Relaxed structures from a DFT study of O on As's site at the antiphase boundary on (110) in AlAs (F-43m)

They can include metastable forms and reference structures, such as a clean host or a free molecule. Learned potentials proposed many of the starting structures, and made any amorphous part.

A guest at one site (Al108As107O, charge +1), relaxed in r2SCAN:
216
Lattice="0 11.3577 0 -12.0466 0 0 0 0 36.3408" pbc="T T T"
Al -10.044 3.088 0.92
Al -6.018 3.057 0.904
Al -2.004 3.055 0.925
As -8.027 4.476 0.899
As -4.017 4.476 0.906
Al -2.002 8.729 0.933
Al -6.015 8.758 0.921
As -8.071 10.106 0.916
As -3.992 10.182 0.948
As -0.005 10.159 0.933
Al -10.095 8.668 0.98
As -0.018 4.483 1.079
Al -7.988 0.186 2.881
Al -0.012 0.222 2.928
Al -3.956 0.286 2.933
As -10.02 1.617 2.916
As -6.003 1.641 2.931
Al -8.062 5.898 2.877
Al -4.061 5.923 2.883
As -6.065 7.332 2.934
As -1.93 1.757 3.023
As -10.153 7.186 3.027
As -2.037 7.306 2.965
Al -0.16 5.75 3.228
O -0.479 4.795 4.831
Al -5.922 3.054 4.939
Al -1.787 3.422 4.904
As -7.933 4.511 4.898
As -3.969 4.528 4.878
Al -10.048 8.737 4.93
Al -6.024 8.774 4.93
Al -2.041 8.776 4.932
As -8.045 10.153 4.88
As -4.022 10.198 4.892
As -0.005 10.151 4.894
Al -9.56 2.768 4.971
Al -0.139 5.569 6.574
As -1.923 1.716 6.793
As -10.123 7.12 6.789
As -2.033 7.205 6.844
As -5.987 1.546 6.904
As -6.053 7.25 6.888
Al -7.974 0.053 6.983
Al -0.049 0.096 6.97
Al -3.917 0.172 6.952
As -10.026 1.49 6.961
Al -8.048 5.778 7.01
Al -4.057 5.787 6.987
Al -0.025 4.15 8.779
Al -8.049 9.809 8.948
Al -3.951 9.893 8.925
Al -0.009 9.851 8.944
As -2.014 2.723 9.033
Al -8.016 4.188 8.978
Al -4.02 4.19 8.961
As -10.079 8.335 8.963
As -5.987 8.438 9.034
As -1.988 8.364 9.017
As -10.039 2.746 9.057
As -6.02 2.72 9.062
As -12.041 5.439 10.918
Al -10.045 1.183 11.019
Al -6.028 1.164 11.009
Al -2.005 1.177 11.003
Al -1.998 6.85 10.997
Al -10.049 6.86 10.981
Al -6.006 6.888 11.009
As -12.045 11.125 11.045
As -8.049 11.119 11.032
As -4.009 11.127 11.047
As -8.02 5.482 11.058
As -4.015 5.462 11.059
As -10.037 2.633 13.003
As -6.027 2.613 13.005
As -2.005 2.626 12.994
Al -8.024 4.047 13.049
Al -4.02 4.035 13.049
Al 0 4.048 12.974
As -10.044 8.293 12.991
As -6.023 8.31 13.016
As -2.002 8.293 12.998
Al -8.04 9.716 13.045
Al -4.009 9.714 13.049
Al 0.001 9.715 13.05
Al -10.042 1.207 15.034
Al -6.025 1.197 15.036
Al -2.004 1.206 15.029
As -8.031 5.461 15.047
As -4.018 5.458 15.044
As -0.001 5.454 14.997
Al -10.042 6.876 15.023
Al -6.023 6.88 15.039
Al -2.007 6.875 15.027
As -8.037 11.14 15.039
As -4.011 11.142 15.04
As 0 11.141 15.041
As -10.041 2.621 17.047
As -6.025 2.616 17.049
As -2.008 2.621 17.043
Al -0.002 4.043 17.026
As -10.042 8.294 17.04
As -6.024 8.301 17.049
As -2.008 8.294 17.042
Al -8.035 9.718 17.049
Al -4.014 9.72 17.05
Al -8.031 4.04 17.054
Al -4.018 4.039 17.053
Al -0.001 9.719 17.05
As -0.002 5.457 19.037
Al -10.042 1.2 19.07
Al -6.026 1.197 19.071
Al -2.008 1.201 19.068
As -8.033 5.46 19.053
As -4.018 5.46 19.053
Al -10.042 6.878 19.066
Al -6.025 6.88 19.072
Al -2.009 6.878 19.067
As -8.035 11.137 19.05
As -4.016 11.138 19.051
As -0.002 11.137 19.051
As -10.042 2.62 21.091
As -6.026 2.618 21.092
As -2.01 2.62 21.09
Al -8.034 4.037 21.058
Al -4.019 4.037 21.058
Al -0.003 4.039 21.05
As -10.043 8.296 21.089
As -6.026 8.3 21.092
As -2.01 8.296 21.09
Al -8.036 9.716 21.057
Al -4.017 9.716 21.057
Al -0.003 9.715 21.057
Al -10.043 1.179 23.102
Al -6.027 1.177 23.102
Al -2.01 1.179 23.101
As -0.004 5.449 23.053
As -8.034 5.451 23.054
As -4.019 5.451 23.053
Al -10.043 6.857 23.102
Al -6.027 6.858 23.102
Al -2.011 6.856 23.102
As -8.036 11.13 23.053
As -4.018 11.13 23.053
As -0.004 11.129 23.054
As -10.044 2.713 25.072
As -6.028 2.711 25.071
As -2.012 2.713 25.071
As -10.044 8.39 25.073
As -6.028 8.393 25.07
As -2.011 8.39 25.072
Al -8.035 4.173 25.161
Al -4.021 4.173 25.16
Al -0.004 4.174 25.165
Al -8.037 9.852 25.161
Al -4.018 9.852 25.161
Al -0.004 9.852 25.161
Al -8.039 0.083 27.147
Al -4.019 0.083 27.147
Al -0.005 0.083 27.147
Al -8.035 5.763 27.145
Al -4.022 5.763 27.145
As -10.045 1.545 27.241
As -6.029 1.542 27.239
As -2.011 1.545 27.24
Al -0.005 5.759 27.159
As -10.044 7.221 27.242
As -6.028 7.225 27.238
As -2.013 7.221 27.241
Al -10.046 3.079 29.207
Al -6.029 3.076 29.202
Al -2.012 3.079 29.206
Al -10.047 8.753 29.209
Al -6.029 8.759 29.202
Al -2.012 8.754 29.207
As -8.037 4.483 29.255
As -4.022 4.483 29.254
As -0.006 4.487 29.279
As -8.04 10.162 29.258
As -4.019 10.162 29.258
As -0.006 10.162 29.258
Al -8.042 0.219 31.249
Al -4.018 0.22 31.25
Al -0.005 0.221 31.249
As -10.047 1.643 31.225
As -6.031 1.633 31.216
As -2.012 1.641 31.222
Al -8.036 5.897 31.246
Al -4.024 5.895 31.246
As -10.047 7.312 31.228
As -6.03 7.317 31.214
As -2.014 7.311 31.223
Al -0.007 5.894 31.285
Al -6.033 3.047 33.234
Al -10.048 3.063 33.243
Al -2.012 3.058 33.241
Al -10.051 8.73 33.244
Al -6.029 8.74 33.227
Al -2.01 8.731 33.236
As -8.035 4.477 33.255
As -4.025 4.47 33.253
As -0.009 4.482 33.32
As -8.045 10.151 33.256
As -4.017 10.152 33.257
As -0.006 10.154 33.257
Al -8.03 5.909 35.243
Al -4.022 5.895 35.243
Al -8.057 0.201 35.258
Al -4.017 0.209 35.255
Al -0.007 0.212 35.253
As -10.054 1.644 35.269
As -6.039 1.616 35.257
As -2.013 1.635 35.262
Al -0.011 5.891 35.347
As -10.052 7.308 35.278
As -6.019 7.331 35.255
As -2.012 7.315 35.268

A guest at one site (Al108As107O, charge +1), relaxed in r2SCAN:
216
Lattice="0 11.3577 0 -12.0466 0 0 0 0 36.3408" pbc="T T T"
Al -10.036 3.019 0.877
Al -6.024 3.037 0.897
Al -2.011 3.019 0.877
As 0 4.422 0.938
As -8.034 4.451 0.899
As -4.014 4.451 0.899
Al -6.024 8.727 0.923
As -8.071 10.107 0.945
As -3.977 10.107 0.945
As 0 10.097 0.899
Al -10.075 8.64 0.959
Al -1.972 8.64 0.959
Al -8.045 0.234 2.907
Al -4.002 0.234 2.907
Al 0 0.197 2.853
As -6.024 1.635 2.933
As -10.078 1.654 2.931
As -1.97 1.654 2.931
Al -8.031 5.877 2.898
Al -4.016 5.877 2.898
As -6.024 7.295 2.934
As -10.12 7.166 3.011
As -1.927 7.166 3.011
Al 0 5.557 3.108
O 0 4.18 4.458
Al -10.38 3.248 4.791
Al -1.667 3.248 4.79
Al -6.024 3.084 4.923
As -8.154 4.457 4.872
As -3.894 4.457 4.872
Al -10.057 8.761 4.893
Al -6.024 8.765 4.91
Al -1.991 8.761 4.893
As -8.044 10.16 4.879
As -4.003 10.16 4.879
As 0 10.175 4.87
As -10.126 1.681 6.786
As -1.921 1.681 6.786
Al -8.098 0.18 6.92
Al -3.949 0.18 6.92
As -6.024 1.564 6.882
As -6.024 7.234 6.859
As -10.004 7.274 6.884
As -2.043 7.274 6.884
Al 0 0.121 6.963
Al -8.028 5.759 6.959
Al -4.02 5.759 6.959
Al 0 6 7.316
Al -8.055 9.94 8.925
Al -3.992 9.94 8.925
As -10.025 2.727 9.018
As -6.024 2.736 9.047
As -2.022 2.727 9.018
Al 0 4.11 9.02
Al -8.024 4.207 8.957
Al -4.024 4.207 8.957
As -6.024 8.474 8.991
Al -0.001 9.906 8.958
As -10.043 8.438 9.066
As -2.004 8.438 9.066
Al -10.039 1.201 11.01
Al -6.024 1.21 11.018
Al -2.009 1.201 11.01
As -8.017 5.493 11.049
As -4.03 5.493 11.049
Al -10.024 6.892 11.03
Al -6.024 6.931 10.987
Al -2.023 6.892 11.03
As 0 5.5 11.05
As -8.03 11.158 11.056
As -4.017 11.158 11.056
As 0 11.16 11.065
As -6.024 2.647 13.017
As -10.035 2.653 13.002
As -2.013 2.653 13.002
As -10.039 8.326 13.026
As -6.024 8.327 13.014
As -2.009 8.326 13.026
Al -8.025 4.072 13.052
Al -4.023 4.072 13.052
Al -0.001 4.061 13.054
Al -8.03 9.742 13.059
Al -4.018 9.742 13.059
Al -0.001 9.741 13.064
Al -10.038 1.225 15.036
Al -6.024 1.222 15.045
Al -2.01 1.225 15.036
As -0.001 5.48 15.049
Al -10.038 6.897 15.049
Al -6.024 6.899 15.041
Al -2.01 6.897 15.049
As -8.031 5.48 15.053
As -4.017 5.48 15.053
As -8.032 11.162 15.051
As -4.015 11.162 15.051
As -0.001 11.165 15.052
As -10.039 2.634 17.052
As -6.024 2.633 17.058
As -2.009 2.634 17.052
Al -8.031 4.054 17.06
Al -4.017 4.054 17.06
Al -0.001 4.053 17.057
As -10.04 8.314 17.058
As -6.024 8.314 17.053
As -2.007 8.314 17.058
Al -8.032 9.734 17.058
Al -4.016 9.734 17.058
Al -0.001 9.736 17.059
Al -10.039 1.208 19.074
Al -6.024 1.208 19.078
Al -2.009 1.208 19.074
As -8.032 5.469 19.059
As -4.016 5.469 19.058
As -0.001 5.468 19.057
Al -10.04 6.887 19.078
Al -6.024 6.888 19.074
Al -2.008 6.887 19.078
As -8.032 11.147 19.059
As -4.016 11.147 19.059
As -0.001 11.148 19.059
As -10.039 2.623 21.094
As -6.024 2.622 21.097
As -2.009 2.623 21.094
Al -8.031 4.04 21.06
Al -4.016 4.04 21.06
Al -0.001 4.04 21.06
As -10.04 8.301 21.097
As -6.024 8.302 21.095
As -2.008 8.301 21.097
Al -8.032 9.718 21.061
Al -4.016 9.718 21.061
Al -0.001 9.719 21.061
Al -10.04 1.176 23.102
Al -6.024 1.175 23.104
Al -2.008 1.176 23.102
As -8.031 5.449 23.055
As -4.016 5.449 23.055
As -0.001 5.449 23.057
Al -10.04 6.854 23.104
Al -6.024 6.854 23.102
Al -2.008 6.854 23.104
As -8.032 11.128 23.056
As -4.016 11.128 23.056
As -0.001 11.128 23.055
As -10.04 2.704 25.069
As -6.024 2.703 25.071
As -2.008 2.704 25.069
As -10.04 8.382 25.072
As -6.024 8.384 25.069
As -2.008 8.382 25.072
Al -8.031 4.164 25.159
Al -4.017 4.164 25.159
Al -0.001 4.164 25.162
Al -8.032 9.843 25.159
Al -4.016 9.843 25.159
Al -0.001 9.842 25.158
Al -8.033 0.068 27.144
Al -4.015 0.068 27.144
Al -0.001 0.068 27.142
Al -8.031 5.748 27.142
Al -4.017 5.748 27.142
Al -0.001 5.747 27.149
As -10.04 1.529 27.232
As -6.024 1.527 27.235
As -2.008 1.529 27.232
As -10.039 7.206 27.236
As -6.024 7.209 27.232
As -2.008 7.206 27.236
Al -10.04 3.059 29.195
Al -6.024 3.056 29.199
Al -2.008 3.059 29.195
As -8.031 4.462 29.246
As -4.017 4.462 29.246
Al -10.04 8.733 29.203
Al -6.024 8.737 29.198
Al -2.008 8.733 29.203
As -0.001 10.139 29.247
As -0.001 4.464 29.258
As -8.033 10.14 29.25
As -4.015 10.14 29.25
Al -8.033 0.194 31.242
Al -4.014 0.194 31.242
Al 0 0.196 31.235
As -10.04 1.613 31.203
As -6.024 1.608 31.208
As -2.008 1.613 31.203
Al -8.029 5.868 31.241
Al -4.019 5.868 31.241
As -10.038 7.285 31.214
As -6.024 7.288 31.204
As -2.009 7.285 31.214
Al 0 5.87 31.258
Al -10.038 3.028 33.22
Al -6.024 3.011 33.233
Al -2.01 3.028 33.22
As -8.026 4.441 33.246
As -4.022 4.441 33.246
Al -10.039 8.704 33.229
Al -6.024 8.705 33.219
Al -2.008 8.704 33.229
As -8.032 10.12 33.244
As -4.015 10.12 33.244
As 0 10.119 33.234
As 0 4.446 33.272
Al 0 0.17 35.231
As -10.038 1.589 35.229
As -2.009 1.589 35.229
Al -8.024 5.868 35.237
Al -4.024 5.868 35.237
Al -8.041 0.158 35.254
Al -4.006 0.158 35.254
As -6.024 1.577 35.259
Al 0 5.871 35.273
As -10.037 7.28 35.255
As -6.024 7.303 35.25
As -2.011 7.28 35.255

A guest at one site (Al108As107O, charge +1), relaxed in r2SCAN:
216
Lattice="0 11.3577 0 -12.0466 0 0 0 0 36.3408" pbc="T T T"
Al -10.039 3.409 0.416
Al -6.013 3.036 0.92
Al -2.019 3.036 0.92
As -7.983 4.529 0.878
As -4.016 4.481 0.91
As -0.049 4.529 0.878
Al -10.039 8.779 0.915
As -4.016 10.185 0.911
Al -6.076 8.829 0.981
Al -1.956 8.829 0.981
As -11.964 10.3 1
As -8.114 10.3 1
Al -4.016 0.237 2.903
As -6.145 1.617 2.938
As -1.887 1.617 2.938
Al -12.017 5.894 2.924
Al -8.062 5.894 2.924
Al -4.016 5.913 2.9
As -10.039 7.336 2.929
As -6.046 7.313 2.934
As -1.985 7.313 2.934
Al -11.708 0.376 3.049
Al -8.37 0.376 3.049
O -10.039 1.302 3.396
Al -10.039 2.702 4.725
As -11.954 4.321 4.797
As -8.125 4.321 4.797
Al -6.023 3.066 4.923
Al -2.008 3.065 4.923
As -4.016 4.473 4.87
Al -6.035 8.774 4.918
Al -1.997 8.774 4.918
As -12.01 10.175 4.896
As -8.068 10.175 4.896
As -4.016 10.167 4.877
Al -10.039 8.73 4.974
As -6.055 7.184 6.839
As -1.977 7.184 6.839
As -10.039 1.444 6.885
As -6.023 1.53 6.888
As -2.009 1.53 6.888
Al -12.019 5.663 6.922
Al -8.06 5.663 6.922
As -10.039 7.16 6.883
Al -8.01 0.041 7.026
Al -0.022 0.041 7.026
Al -4.016 0.071 6.995
Al -4.016 5.76 6.967
Al -8.022 4.138 8.948
Al -0.01 4.138 8.948
Al -4.016 9.797 8.944
As -10.039 2.691 9.013
Al -4.016 4.168 8.96
As -10.039 8.348 9.042
As -6.027 8.328 9.028
As -2.005 8.328 9.028
Al -8.02 9.797 8.981
Al -0.012 9.797 8.981
As -6.013 2.692 9.054
As -2.019 2.692 9.054
Al -6.017 1.146 11.014
Al -2.015 1.146 11.014
Al -10.039 1.153 10.996
As -12.044 5.421 11.046
As -8.035 5.421 11.046
Al -10.039 6.827 11.017
Al -6.025 6.821 11.015
Al -2.007 6.821 11.015
As -4.016 11.086 11.044
As -4.016 5.423 11.068
As -8.031 11.105 11.059
As -0.001 11.105 11.059
As -10.039 2.594 13.002
As -6.023 2.592 13.013
As -2.009 2.592 13.013
Al -8.032 4.009 13.048
Al -0.001 4.009 13.048
As -10.039 8.277 13.013
As -6.027 8.276 13.008
As -2.005 8.276 13.008
Al -4.016 4.008 13.061
Al -8.033 9.695 13.059
Al -4.016 9.689 13.053
Al 0.001 9.695 13.059
Al -10.039 1.182 15.034
Al -6.023 1.18 15.041
Al -2.009 1.18 15.041
As -8.032 5.44 15.041
As -4.016 5.443 15.049
As 0 5.44 15.041
Al -10.039 6.859 15.037
Al -6.025 6.86 15.036
Al -2.007 6.86 15.036
As -4.016 11.119 15.046
As -8.032 11.122 15.052
As 0 11.122 15.052
As -10.039 2.608 17.045
As -6.023 2.608 17.05
As -2.009 2.608 17.05
As -10.039 8.285 17.049
As -6.024 8.286 17.048
As -2.008 8.286 17.048
Al -8.031 4.028 17.05
Al -4.016 4.029 17.055
Al -0.001 4.028 17.05
Al -8.032 9.706 17.056
Al -4.016 9.705 17.052
Al 0 9.706 17.056
As -8.031 5.455 19.048
As -0.001 5.455 19.048
As -4.016 11.134 19.05
Al -10.039 1.195 19.066
Al -6.024 1.195 19.069
Al -2.008 1.195 19.069
As -4.016 5.456 19.053
Al -10.039 6.873 19.069
Al -6.024 6.873 19.068
Al -2.008 6.873 19.068
As -8.032 11.135 19.052
As 0 11.134 19.052
As -10.039 2.623 21.084
As -6.024 2.623 21.087
As -2.008 2.623 21.087
Al -8.031 4.039 21.05
Al -4.016 4.039 21.054
Al -0.001 4.039 21.05
As -10.039 8.302 21.086
As -6.024 8.302 21.086
As -2.008 8.302 21.086
Al -8.031 9.718 21.054
Al -4.016 9.718 21.052
Al 0 9.718 21.054
As -8.031 5.462 23.042
As -4.016 5.462 23.047
As 0 5.462 23.042
As -8.031 11.141 23.047
As -4.016 11.141 23.044
As -0.001 11.141 23.047
Al -10.039 1.188 23.09
Al -6.024 1.188 23.094
Al -2.008 1.188 23.094
Al -10.039 6.867 23.093
Al -6.024 6.867 23.093
Al -2.008 6.867 23.093
As -10.039 2.731 25.053
As -6.024 2.731 25.058
As -2.008 2.731 25.058
Al -8.032 4.191 25.146
Al 0 4.191 25.146
As -10.039 8.41 25.058
As -6.023 8.409 25.059
As -2.008 8.409 25.059
Al -4.016 9.869 25.148
Al -4.016 4.191 25.151
Al -8.031 9.868 25.151
Al -0.001 9.868 25.151
Al -8.029 0.106 27.132
Al -4.016 0.107 27.127
Al -0.002 0.106 27.132
Al -8.032 5.789 27.125
Al -4.016 5.786 27.133
Al 0 5.789 27.125
As -10.039 1.564 27.219
As -6.023 1.567 27.226
As -2.009 1.567 27.226
As -10.039 7.249 27.227
As -6.023 7.247 27.228
As -2.008 7.247 27.228
Al -10.039 3.11 29.166
Al -6.022 3.108 29.181
Al -2.01 3.108 29.181
As -8.031 4.512 29.235
As -4.016 4.514 29.247
As -0.001 4.512 29.235
Al -10.039 8.791 29.183
Al -6.022 8.788 29.185
Al -2.009 8.788 29.185
As -8.03 10.194 29.248
As -4.016 10.194 29.24
As -0.002 10.194 29.248
Al -8.023 0.255 31.237
Al -4.016 0.255 31.226
Al -0.009 0.255 31.237
As -10.039 1.663 31.177
As -6.019 1.678 31.204
As -2.012 1.678 31.204
Al -8.029 5.938 31.213
Al -4.016 5.935 31.233
Al -0.003 5.938 31.213
As -10.039 7.352 31.197
As -6.023 7.352 31.203
As -2.009 7.352 31.203
Al -10.039 3.118 33.149
Al -6.012 3.102 33.215
Al -2.02 3.102 33.215
As -8.024 4.522 33.226
As -0.008 4.522 33.226
Al -10.039 8.773 33.209
Al -6.022 8.773 33.217
Al -2.009 8.773 33.217
As -8.032 10.19 33.25
As -4.016 10.188 33.23
As 0 10.19 33.25
As -4.016 4.544 33.263
Al -4.016 0.231 35.234
As -10.039 1.638 35.16
As -6.014 1.666 35.228
As -2.018 1.666 35.228
Al -8.013 5.974 35.198
Al -0.019 5.974 35.198
As -10.039 7.365 35.239
Al -8.006 0.24 35.253
Al -0.026 0.24 35.253
Al -4.016 5.959 35.276
As -6.028 7.408 35.282
As -2.003 7.408 35.282

A guest at one site (Al108As107O, charge +1), relaxed in r2SCAN:
216
Lattice="0 11.3577 0 -12.0466 0 0 0 0 36.3408" pbc="T T T"
As -0.027 10.118 0.849
Al -5.99 3.079 0.898
Al -1.99 3.064 0.883
As -8.016 4.46 0.93
As -3.99 4.495 0.898
Al -10.028 8.735 0.939
Al -2.063 8.69 0.898
Al -6.099 8.807 0.949
As -4.045 10.153 0.888
As -11.945 4.356 0.98
As -8.121 10.29 0.986
Al -9.899 2.913 1.24
Al -4.118 0.199 2.883
Al -8.264 0.571 2.882
As -6.074 1.682 2.923
As -2.109 1.666 2.922
O -9.58 1.97 2.893
Al -8.005 5.912 2.894
Al -4.026 5.914 2.894
Al -0.001 5.867 2.897
As -10.043 7.299 2.931
As -2.004 7.301 2.931
As -6.032 7.354 2.935
Al -0.495 11.262 2.881
Al -9.886 2.905 4.559
As -11.929 4.34 4.792
As -8.015 4.457 4.845
As -8.139 10.317 4.782
Al -5.984 3.097 4.936
As -3.98 4.497 4.88
Al -2.072 8.722 4.939
Al -10.036 8.767 4.9
Al -6.109 8.849 4.888
As -0.034 10.14 4.923
As -4.051 10.175 4.883
Al -1.981 3.078 4.954
As -10.017 1.506 6.726
As -6.068 7.269 6.832
As -2.019 1.55 6.899
As -6.027 1.55 6.884
Al -11.998 5.697 6.91
As -10.04 7.231 6.854
As -1.993 7.175 6.864
Al -8.031 0.071 6.972
Al -4.027 0.09 6.994
Al -0.001 0.118 7
Al -8.047 5.755 6.956
Al -4.055 5.796 6.968
As -10.043 2.704 8.925
Al -8.036 4.174 8.938
Al -0.001 4.17 8.93
Al -4.01 9.831 8.95
As -6.031 2.716 9.048
As -2.027 2.741 9.047
Al -4.044 4.199 8.956
As -10.036 8.382 9.032
As -6.026 8.379 9.032
As -1.988 8.373 9.02
Al -12.036 9.848 8.954
Al -8.025 9.84 8.953
Al -10.04 1.184 10.95
Al -6.023 1.172 11.01
Al -2.017 1.185 11.009
As -12.043 5.441 11.036
As -8.039 5.441 11.044
Al -6.031 6.849 11.008
Al -10.041 6.852 11.008
Al -2.002 6.853 11.006
As -8.037 11.132 11.04
As -4.014 11.12 11.046
As -0.004 11.139 11.042
As -4.017 5.457 11.061
As -10.041 2.61 12.975
As -6.024 2.614 13.01
As -2.011 2.617 13.013
Al -8.035 4.028 13.046
Al 0.001 4.03 13.041
As -10.042 8.298 13.005
As -6.03 8.298 13.004
As -2.005 8.296 13.005
Al -8.037 9.718 13.045
Al -4.017 9.71 13.049
Al -0.001 9.72 13.046
Al -4.018 4.034 13.055
Al -10.041 1.196 15.018
Al -6.024 1.194 15.038
Al -2.01 1.195 15.039
As -8.034 5.453 15.042
As -4.018 5.459 15.048
As 0 5.453 15.04
Al -10.041 6.875 15.033
Al -6.028 6.875 15.033
Al -2.007 6.874 15.033
As -8.034 11.135 15.044
As -4.017 11.131 15.047
As -0.001 11.136 15.045
As -10.04 2.613 17.039
As -10.04 8.292 17.049
As -6.027 8.293 17.049
As -2.008 8.292 17.049
As -6.025 2.614 17.051
As -2.01 2.615 17.052
Al -8.033 4.035 17.051
Al -4.018 4.037 17.055
Al -0.001 4.035 17.05
Al -8.034 9.715 17.052
Al -4.017 9.712 17.054
Al -0.001 9.714 17.053
Al -10.04 1.196 19.067
Al -6.025 1.195 19.072
Al -2.01 1.195 19.072
As -8.033 5.454 19.054
As -4.017 5.456 19.056
As -0.001 5.453 19.054
Al -10.04 6.874 19.072
Al -6.026 6.874 19.072
Al -2.008 6.874 19.072
As -8.033 11.134 19.054
As -4.017 11.133 19.055
As -0.001 11.134 19.054
As -10.04 2.614 21.094
As -6.025 2.615 21.094
As -2.009 2.616 21.094
Al -8.033 4.033 21.059
Al -4.017 4.034 21.059
Al -0.001 4.033 21.059
As -10.04 8.294 21.094
As -6.026 8.295 21.094
As -2.008 8.294 21.094
Al -8.034 9.713 21.059
Al -4.017 9.711 21.059
Al -0.001 9.713 21.059
Al -10.04 1.177 23.108
Al -6.025 1.175 23.103
Al -2.01 1.175 23.102
As -8.033 5.447 23.056
As -4.017 5.45 23.055
As -0.001 5.446 23.057
Al -10.04 6.854 23.103
Al -6.026 6.854 23.103
Al -2.008 6.854 23.103
As -8.033 11.128 23.056
As -4.017 11.126 23.055
As -0.001 11.128 23.056
As -10.04 2.71 25.084
As -6.024 2.711 25.071
As -2.01 2.711 25.071
As -10.041 8.388 25.073
As -6.026 8.389 25.073
As -2.008 8.389 25.073
Al -8.033 4.171 25.164
Al -4.017 4.173 25.16
Al -0.002 4.171 25.165
Al -4.017 9.848 25.161
Al -8.034 9.85 25.162
Al -0.001 9.85 25.162
Al -8.034 0.082 27.147
Al -4.017 0.081 27.144
Al -0.001 0.082 27.147
Al -8.034 5.758 27.149
Al -4.018 5.763 27.144
As -6.025 1.541 27.238
As -2.01 1.542 27.238
Al 0 5.758 27.151
As -10.041 7.221 27.242
As -6.027 7.222 27.242
As -2.007 7.221 27.242
As -10.041 1.541 27.258
Al -10.04 3.07 29.236
Al -6.023 3.074 29.201
Al -2.011 3.076 29.199
Al -10.042 8.758 29.202
Al -6.029 8.757 29.204
Al -2.006 8.756 29.203
As -8.033 4.477 29.26
As -4.018 4.484 29.253
As 0 4.477 29.264
As -8.036 10.166 29.26
As -4.017 10.157 29.254
As 0 10.167 29.261
Al -4.015 0.209 31.245
As -6.023 1.631 31.215
As -2.014 1.638 31.216
Al -8.038 5.892 31.248
Al -4.02 5.903 31.239
As -10.041 7.315 31.217
As -6.032 7.314 31.219
As -2.003 7.312 31.218
Al -8.036 0.22 31.252
Al -0.001 0.225 31.251
As -10.04 1.643 31.279
Al -12.043 5.893 31.253
Al -6.026 3.056 33.223
Al -2.02 3.071 33.22
Al -10.04 8.731 33.232
Al -6.034 8.728 33.237
Al -1.992 8.72 33.239
Al -10.039 3.055 33.322
As -12.044 4.469 33.268
As -8.035 4.473 33.262
As -4.031 4.492 33.251
As -4.011 10.131 33.251
As -12.041 10.16 33.259
As -8.036 10.152 33.257
Al -8.046 0.218 35.244
Al -4.03 0.216 35.224
Al -0.005 0.253 35.23
As -6.031 1.639 35.243
As -2.024 1.64 35.232
Al -4.039 5.919 35.245
Al -12 5.828 35.298
Al -8.048 5.884 35.256
As -10.041 7.32 35.267
As -6.063 7.345 35.289
As -1.98 7.265 35.253
As -10.032 1.648 35.412
